Relaxed structures from a DFT study of interstitial Al at the 30° Shockley partial in Si (Fd-3m)

They can include metastable forms and reference structures, such as a clean host or a free molecule. Learned potentials proposed many of the starting structures, and made any amorphous part.

The defect in the perfect supercell (AlSi576, net moment 1 μB), relaxed in r2SCAN:
577
Lattice="20.0042 -18.8602 0 20.0042 18.8602 0 0 0 15.3993" pbc="T T T"
Si 20.01 -16.481 0
Si 22.232 -15.706 0.001
Si 15.559 -13.327 0.007
Si 22.23 -13.348 0.001
Si 17.787 -12.552 0.002
Si 24.451 -12.569 0.001
Si 11.112 -10.205 0
Si 17.784 -10.198 0.002
Si 24.449 -10.211 0.001
Si 13.335 -9.419 0
Si 20.008 -9.417 0
Si 26.67 -9.43 0.001
Si 13.334 -7.063 0
Si 20.005 -7.062 0
Si 26.665 -7.071 0.004
Si 8.888 -6.281 -0.001
Si 15.558 -6.279 0
Si 22.229 -6.281 0
Si 28.885 -6.294 0.001
Si 8.888 -3.924 -0.001
Si 15.559 -3.923 -0.001
Si 22.23 -3.925 -0.001
Si 28.896 -3.932 0
Si 4.442 -3.141 0
Si 11.111 -3.139 -0.001
Si 17.782 -3.14 -0.001
Si 24.453 -3.14 -0.001
Si 31.116 -3.134 0.012
Si 4.441 -0.784 -0.001
Si 11.112 -0.783 -0.001
Si 17.784 -0.784 -0.001
Si 24.455 -0.783 -0.001
Si 6.664 0.001 0
Si 13.335 0 -0.001
Si 20.007 -0.001 0
Si 26.677 0.004 -0.001
Si 33.333 0.051 0.028
Si 6.665 2.357 0
Si 13.336 2.356 0
Si 20.008 2.355 0
Si 26.676 2.361 -0.001
Si 33.338 2.399 0.013
Si 8.887 3.139 0
Si 15.559 3.14 0
Si 22.229 3.144 0
Si 28.898 3.15 0
Si 35.565 3.183 0.008
Si 8.885 5.495 0
Si 15.559 5.496 0
Si 22.228 5.502 0
Si 28.896 5.508 0
Si 11.109 6.275 0.001
Si 17.784 6.274 0.001
Si 24.45 6.289 0
Si 31.117 6.299 0
Si 11.104 8.628 0
Si 17.785 8.628 0.004
Si 24.449 8.647 0
Si 13.327 9.411 0.004
Si 20.003 9.427 0.002
Si 26.671 9.434 0
Si 20.004 11.785 0.005
Si 26.67 11.792 0
Si 15.56 12.486 0.014
Si 22.224 12.574 0.001
Si 22.224 14.932 0.001
Si 35.6 -4.036 0.12
Si 18.895 -15.703 1.925
Si 25.561 -13.357 1.925
Si 18.894 -13.346 1.925
Si 14.445 -12.55 1.931
Si 21.117 -12.565 1.925
Si 14.446 -10.197 1.928
Si 21.115 -10.208 1.926
Si 27.782 -10.217 1.925
Si 10 -9.421 1.925
Si 16.67 -9.417 1.926
Si 23.338 -9.426 1.926
Si 10 -7.065 1.924
Si 16.67 -7.062 1.926
Si 23.335 -7.069 1.927
Si 30.001 -7.077 1.924
Si 12.222 -6.279 1.924
Si 18.893 -6.279 1.925
Si 25.556 -6.285 1.928
Si 32.227 -6.302 1.925
Si 5.554 -3.926 1.925
Si 12.223 -3.923 1.924
Si 18.894 -3.923 1.924
Si 25.561 -3.927 1.925
Si 32.22 -3.941 1.928
Si 7.776 -3.14 1.924
Si 14.447 -3.14 1.924
Si 21.118 -3.141 1.924
Si 27.784 -3.144 1.924
Si 34.43 -3.126 1.942
Si 1.107 -0.779 1.923
Si 7.776 -0.783 1.924
Si 14.447 -0.784 1.924
Si 21.12 -0.786 1.924
Si 27.789 -0.784 1.923
Si 34.457 -0.768 1.925
Si 3.331 0.005 1.924
Si 10 0.001 1.925
Si 16.671 0 1.924
Si 23.342 0.002 1.924
Si 30.011 0.008 1.924
Si 36.678 0.018 1.926
Si 3.335 2.363 1.926
Si 10 2.356 1.925
Si 16.672 2.356 1.924
Si 23.342 2.36 1.924
Si 30.01 2.367 1.925
Si 36.676 2.376 1.925
Si 5.557 3.146 1.926
Si 12.224 3.139 1.926
Si 18.896 3.138 1.925
Si 25.564 3.146 1.924
Si 32.226 3.174 1.935
Si 12.223 5.494 1.926
Si 18.896 5.493 1.927
Si 25.563 5.504 1.924
Si 32.226 5.526 1.931
Si 7.779 6.286 1.925
Si 14.447 6.277 1.926
Si 21.117 6.285 1.925
Si 27.784 6.292 1.925
Si 14.447 8.631 1.927
Si 21.116 8.643 1.926
Si 27.783 8.65 1.924
Si 10 9.426 1.924
Si 16.68 9.387 1.942
Si 23.337 9.432 1.925
Si 16.682 11.73 1.95
Si 23.337 11.79 1.926
Si 18.885 12.569 1.926
Si 25.559 12.577 1.925
Si 18.894 14.933 1.934
Si 21.116 15.722 1.925
Si 20.003 -18.853 3.85
Si 20.004 -16.495 3.849
Si 22.227 -15.711 3.85
Si 22.227 -13.354 3.85
Si 24.449 -12.57 3.85
Si 24.449 -10.213 3.85
Si 26.672 -9.429 3.85
Si 26.67 -7.071 3.85
Si 8.888 -6.279 3.849
Si 15.557 -6.279 3.85
Si 28.894 -6.288 3.85
Si 8.889 -3.923 3.849
Si 15.558 -3.923 3.849
Si 22.228 -3.926 3.85
Si 28.894 -3.93 3.85
Si 35.564 -3.937 3.848
Si 11.111 -3.139 3.849
Si 17.782 -3.14 3.849
Si 24.45 -3.141 3.85
Si 4.442 -0.782 3.849
Si 11.112 -0.783 3.849
Si 17.784 -0.784 3.849
Si 24.454 -0.784 3.849
Si 31.12 -0.783 3.848
Si 37.786 -0.779 3.849
Si 6.665 0.003 3.849
Si 13.335 0 3.85
Si 20.008 -0.003 3.848
Si 26.677 0.002 3.849
Si 6.668 2.36 3.85
Si 13.336 2.356 3.85
Si 20.009 2.351 3.848
Si 26.675 2.36 3.849
Si 33.341 2.369 3.85
Si 8.89 3.144 3.85
Si 22.23 3.143 3.849
Si 8.89 5.501 3.85
Si 22.229 5.501 3.85
Si 11.113 6.284 3.85
Si 24.451 6.289 3.849
Si 11.113 8.641 3.849
Si 24.45 8.647 3.849
Si 13.337 9.424 3.85
Si 26.671 9.435 3.849
Si 13.336 11.781 3.85
Si 20.003 11.79 3.849
Si 26.671 11.792 3.849
Si 15.56 12.561 3.847
Si 15.558 -13.347 3.85
Si 17.781 -12.563 3.85
Si 11.11 -10.201 3.852
Si 17.781 -10.206 3.85
Si 13.333 -9.416 3.852
Si 20.003 -9.423 3.85
Si 13.333 -7.061 3.85
Si 20.002 -7.066 3.85
Si 22.225 -6.283 3.851
Si 4.443 -3.14 3.85
Si 31.116 -3.142 3.851
Si 33.341 0.008 3.852
Si 15.56 3.138 3.85
Si 28.896 3.15 3.85
Si 35.563 3.156 3.85
Si 15.561 5.494 3.851
Si 28.895 5.508 3.85
Si 17.788 6.267 3.857
Si 31.114 6.304 3.854
Si 17.79 8.619 3.862
Si 20.004 9.429 3.85
Si 22.225 12.576 3.85
Si 22.225 14.934 3.851
Si 17.777 15.722 3.85
Si 18.893 -15.709 5.774
Si 18.892 -13.351 5.774
Si 25.56 -13.357 5.774
Si 14.446 -12.562 5.774
Si 21.115 -12.567 5.774
Si 14.445 -10.205 5.774
Si 21.115 -10.21 5.774
Si 27.783 -10.215 5.774
Si 9.997 -9.416 5.774
Si 16.669 -9.421 5.774
Si 23.338 -9.427 5.774
Si 9.999 -7.061 5.774
Si 16.668 -7.065 5.774
Si 23.337 -7.069 5.774
Si 30.005 -7.074 5.774
Si 12.221 -6.277 5.774
Si 18.89 -6.281 5.774
Si 25.56 -6.285 5.774
Si 32.229 -6.291 5.774
Si 5.556 -3.925 5.774
Si 12.223 -3.922 5.774
Si 18.893 -3.925 5.774
Si 25.561 -3.927 5.774
Si 32.228 -3.932 5.774
Si 7.778 -3.139 5.774
Si 14.447 -3.139 5.774
Si 21.116 -3.142 5.774
Si 27.784 -3.142 5.774
Si 34.451 -3.146 5.774
Si 1.11 -0.781 5.774
Si 7.777 -0.782 5.774
Si 14.448 -0.784 5.774
Si 21.119 -0.786 5.774
Si 27.787 -0.784 5.774
Si 34.454 -0.785 5.774
Si 3.332 0.004 5.774
Si 10 0.002 5.774
Si 16.671 -0.001 5.774
Si 23.342 0.002 5.774
Si 30.01 0.003 5.774
Si 36.674 0.008 5.774
Si 3.333 2.362 5.774
Si 10.002 2.359 5.774
Si 16.673 2.354 5.774
Si 23.341 2.359 5.774
Si 30.008 2.362 5.774
Si 36.674 2.367 5.774
Si 5.556 3.146 5.774
Si 12.225 3.142 5.774
Si 18.899 3.129 5.774
Si 25.563 3.146 5.774
Si 32.229 3.153 5.774
Si 12.225 5.499 5.774
Si 18.902 5.48 5.774
Si 25.562 5.504 5.774
Si 32.228 5.512 5.774
Si 7.779 6.288 5.774
Si 14.449 6.281 5.774
Si 21.118 6.285 5.774
Si 27.783 6.293 5.774
Si 14.448 8.638 5.774
Si 21.117 8.645 5.774
Si 27.782 8.651 5.774
Si 10.002 9.428 5.774
Si 16.671 9.423 5.774
Si 23.338 9.432 5.774
Si 16.668 11.785 5.774
Si 23.338 11.791 5.774
Si 18.889 12.574 5.774
Si 25.56 12.578 5.774
Si 18.889 14.933 5.774
Si 21.111 15.721 5.774
Si 20.003 -18.853 7.699
Si 20.004 -16.495 7.699
Si 22.227 -15.711 7.699
Si 22.227 -13.354 7.699
Si 15.558 -13.347 7.698
Si 17.781 -12.563 7.698
Si 24.449 -12.57 7.699
Si 11.11 -10.201 7.696
Si 17.78 -10.206 7.698
Si 24.449 -10.213 7.699
Si 13.333 -9.416 7.697
Si 20.003 -9.423 7.698
Si 26.672 -9.429 7.699
Si 13.333 -7.061 7.698
Si 20.002 -7.066 7.698
Si 26.67 -7.071 7.699
Si 8.888 -6.28 7.7
Si 15.557 -6.279 7.699
Si 22.225 -6.283 7.698
Si 28.894 -6.288 7.699
Si 8.889 -3.923 7.699
Si 15.558 -3.923 7.699
Si 22.227 -3.927 7.699
Si 28.894 -3.93 7.699
Si 35.564 -3.937 7.701
Si 4.443 -3.14 7.698
Si 11.111 -3.139 7.699
Si 17.782 -3.14 7.699
Si 24.45 -3.141 7.699
Si 31.116 -3.142 7.697
Si 4.442 -0.782 7.7
Si 11.112 -0.783 7.699
Si 17.784 -0.784 7.699
Si 24.453 -0.783 7.699
Si 31.12 -0.783 7.701
Si 37.786 -0.779 7.7
Si 6.665 0.003 7.699
Si 13.335 0 7.699
Si 20.008 -0.003 7.7
Si 26.677 0.002 7.7
Si 33.341 0.008 7.697
Si 6.668 2.36 7.698
Si 13.336 2.355 7.699
Si 20.009 2.351 7.701
Si 26.675 2.36 7.699
Si 33.341 2.369 7.699
Si 8.89 3.144 7.699
Si 15.56 3.138 7.698
Si 22.23 3.143 7.699
Si 28.897 3.15 7.699
Si 35.563 3.156 7.698
Si 8.89 5.501 7.699
Si 15.561 5.494 7.698
Si 22.229 5.501 7.699
Si 28.895 5.508 7.698
Si 11.113 6.284 7.699
Si 17.788 6.267 7.692
Si 24.451 6.289 7.699
Si 31.114 6.304 7.694
Si 11.113 8.642 7.699
Si 17.789 8.619 7.687
Si 24.45 8.647 7.699
Si 13.337 9.424 7.699
Si 20.004 9.429 7.698
Si 26.671 9.435 7.699
Si 13.336 11.781 7.699
Si 20.003 11.79 7.7
Si 26.671 11.792 7.699
Si 15.56 12.561 7.702
Si 22.225 12.576 7.698
Si 22.225 14.934 7.698
Si 17.777 15.723 7.698
Si 18.895 -15.703 9.623
Si 25.561 -13.357 9.623
Si 18.894 -13.346 9.623
Si 14.445 -12.55 9.618
Si 21.117 -12.565 9.623
Si 14.446 -10.197 9.62
Si 21.115 -10.208 9.623
Si 27.782 -10.217 9.623
Si 10 -9.421 9.624
Si 16.67 -9.417 9.622
Si 23.338 -9.426 9.623
Si 10 -7.065 9.624
Si 16.67 -7.062 9.623
Si 23.335 -7.069 9.622
Si 30.001 -7.077 9.625
Si 12.222 -6.279 9.624
Si 18.893 -6.279 9.623
Si 25.556 -6.285 9.621
Si 32.227 -6.302 9.624
Si 5.554 -3.926 9.623
Si 12.223 -3.923 9.624
Si 18.894 -3.923 9.624
Si 25.561 -3.927 9.623
Si 32.22 -3.941 9.621
Si 7.776 -3.14 9.624
Si 14.447 -3.14 9.624
Si 21.118 -3.141 9.624
Si 27.784 -3.144 9.625
Si 34.43 -3.126 9.607
Si 1.107 -0.779 9.626
Si 7.776 -0.783 9.624
Si 14.447 -0.784 9.624
Si 21.12 -0.786 9.625
Si 27.789 -0.784 9.625
Si 34.457 -0.768 9.624
Si 3.33 0.004 9.625
Si 9.999 0 9.624
Si 16.671 0 9.624
Si 23.342 0.002 9.624
Si 30.011 0.008 9.625
Si 36.678 0.017 9.623
Si 3.335 2.363 9.623
Si 10 2.356 9.623
Si 16.672 2.356 9.624
Si 23.342 2.36 9.624
Si 30.01 2.367 9.623
Si 36.676 2.376 9.624
Si 5.557 3.146 9.623
Si 12.224 3.139 9.623
Si 18.896 3.138 9.624
Si 25.564 3.146 9.624
Si 32.226 3.174 9.614
Si 12.223 5.494 9.623
Si 18.896 5.493 9.622
Si 25.563 5.504 9.624
Si 32.226 5.526 9.617
Si 7.779 6.286 9.623
Si 14.447 6.277 9.622
Si 21.117 6.285 9.623
Si 27.784 6.292 9.624
Si 14.447 8.631 9.621
Si 21.116 8.643 9.623
Si 27.783 8.65 9.624
Si 10 9.426 9.624
Si 16.68 9.387 9.607
Si 23.337 9.432 9.624
Si 16.681 11.73 9.599
Si 23.337 11.79 9.623
Si 18.885 12.569 9.623
Si 25.559 12.577 9.624
Si 18.894 14.933 9.615
Si 21.116 15.722 9.623
Si 35.601 -4.036 11.429
Si 20.01 -16.481 11.549
Si 22.232 -15.706 11.547
Si 15.559 -13.327 11.542
Si 22.23 -13.348 11.548
Si 17.787 -12.552 11.546
Si 24.451 -12.569 11.547
Si 11.112 -10.205 11.549
Si 17.783 -10.198 11.547
Si 24.449 -10.211 11.547
Si 13.335 -9.419 11.548
Si 20.008 -9.417 11.548
Si 26.67 -9.43 11.548
Si 13.334 -7.063 11.549
Si 20.005 -7.062 11.548
Si 26.665 -7.071 11.544
Si 8.888 -6.281 11.549
Si 15.558 -6.279 11.549
Si 22.229 -6.281 11.549
Si 28.885 -6.294 11.548
Si 8.888 -3.924 11.549
Si 15.559 -3.923 11.549
Si 22.23 -3.925 11.549
Si 28.896 -3.932 11.549
Si 4.442 -3.141 11.548
Si 11.111 -3.14 11.549
Si 17.782 -3.14 11.549
Si 24.453 -3.14 11.549
Si 31.116 -3.134 11.537
Si 4.441 -0.784 11.549
Si 11.111 -0.783 11.549
Si 17.784 -0.784 11.549
Si 24.455 -0.783 11.549
Si 6.664 0.001 11.549
Si 13.335 0 11.549
Si 20.007 -0.001 11.549
Si 26.677 0.004 11.55
Si 33.333 0.051 11.52
Si 6.664 2.357 11.549
Si 13.336 2.356 11.549
Si 20.008 2.355 11.549
Si 26.676 2.361 11.549
Si 33.338 2.399 11.536
Si 8.887 3.139 11.548
Si 15.559 3.14 11.549
Si 22.229 3.144 11.549
Si 28.898 3.15 11.549
Si 35.565 3.183 11.54
Si 8.885 5.495 11.549
Si 15.559 5.496 11.549
Si 22.228 5.502 11.549
Si 28.896 5.508 11.549
Si 11.109 6.275 11.548
Si 17.784 6.274 11.548
Si 24.45 6.289 11.549
Si 31.117 6.299 11.548
Si 11.104 8.628 11.548
Si 17.785 8.628 11.544
Si 24.449 8.647 11.549
Si 13.327 9.411 11.544
Si 20.003 9.427 11.547
Si 26.671 9.434 11.549
Si 20.004 11.785 11.543
Si 26.67 11.792 11.549
Si 15.56 12.487 11.535
Si 22.224 12.574 11.548
Si 22.224 14.932 11.547
Si 20.006 -18.841 11.551
Si 31.126 -0.776 11.551
Si 37.775 -0.736 11.568
Si 13.311 11.765 11.556
Si 17.786 15.75 11.567
Si 18.943 -15.639 13.474
Si 25.551 -13.368 13.474
Si 18.92 -13.3 13.474
Si 14.448 -12.557 13.474
Si 21.138 -12.537 13.474
Si 14.447 -10.201 13.474
Si 21.128 -10.188 13.474
Si 27.761 -10.243 13.474
Si 10 -9.421 13.474
Si 16.671 -9.419 13.474
Si 23.349 -9.414 13.474
Si 10 -7.065 13.474
Si 16.67 -7.063 13.474
Si 23.343 -7.06 13.474
Si 29.945 -7.138 13.474
Si 12.223 -6.279 13.474
Si 18.893 -6.28 13.474
Si 25.565 -6.28 13.474
Si 32.147 -6.343 13.474
Si 34.384 -4.566 13.474
Si 32.13 -3.98 13.474
Si 5.553 -3.926 13.474
Si 12.223 -3.923 13.474
Si 18.895 -3.924 13.474
Si 25.567 -3.923 13.474
Si 7.776 -3.14 13.474
Si 14.447 -3.14 13.474
Si 21.118 -3.14 13.474
Si 27.79 -3.14 13.474
Al 35.781 -2.505 13.474
Si 1.107 -0.781 13.474
Si 7.776 -0.784 13.474
Si 14.447 -0.784 13.474
Si 21.119 -0.784 13.474
Si 27.791 -0.782 13.474
Si 34.462 -0.529 13.474
Si 3.329 0.002 13.474
Si 9.999 0.001 13.474
Si 16.671 0 13.474
Si 23.342 0.003 13.474
Si 30.012 0.008 13.474
Si 36.701 0.186 13.474
Si 3.329 2.358 13.474
Si 10 2.357 13.474
Si 16.671 2.356 13.474
Si 23.341 2.36 13.474
Si 30.01 2.367 13.474
Si 36.727 2.507 13.474
Si 5.551 3.138 13.474
Si 12.224 3.14 13.474
Si 18.896 3.138 13.474
Si 25.564 3.147 13.474
Si 32.23 3.16 13.474
Si 12.223 5.496 13.474
Si 18.896 5.494 13.474
Si 25.562 5.504 13.474
Si 32.23 5.516 13.474
Si 7.766 6.268 13.474
Si 14.447 6.281 13.474
Si 21.116 6.286 13.474
Si 27.784 6.293 13.474
Si 14.445 8.638 13.474
Si 21.114 8.644 13.474
Si 27.783 8.65 13.474
Si 9.973 9.382 13.474
Si 16.678 9.405 13.474
Si 23.337 9.432 13.474
Si 16.684 11.758 13.474
Si 23.335 11.79 13.474
Si 18.899 12.558 13.474
Si 25.558 12.576 13.474
Si 18.901 14.919 13.474
Si 21.118 15.719 13.474
Si 20.006 -18.841 15.397
Si 31.126 -0.776 15.397
Si 37.775 -0.736 15.38
Si 13.311 11.765 15.392
Si 17.785 15.75 15.381
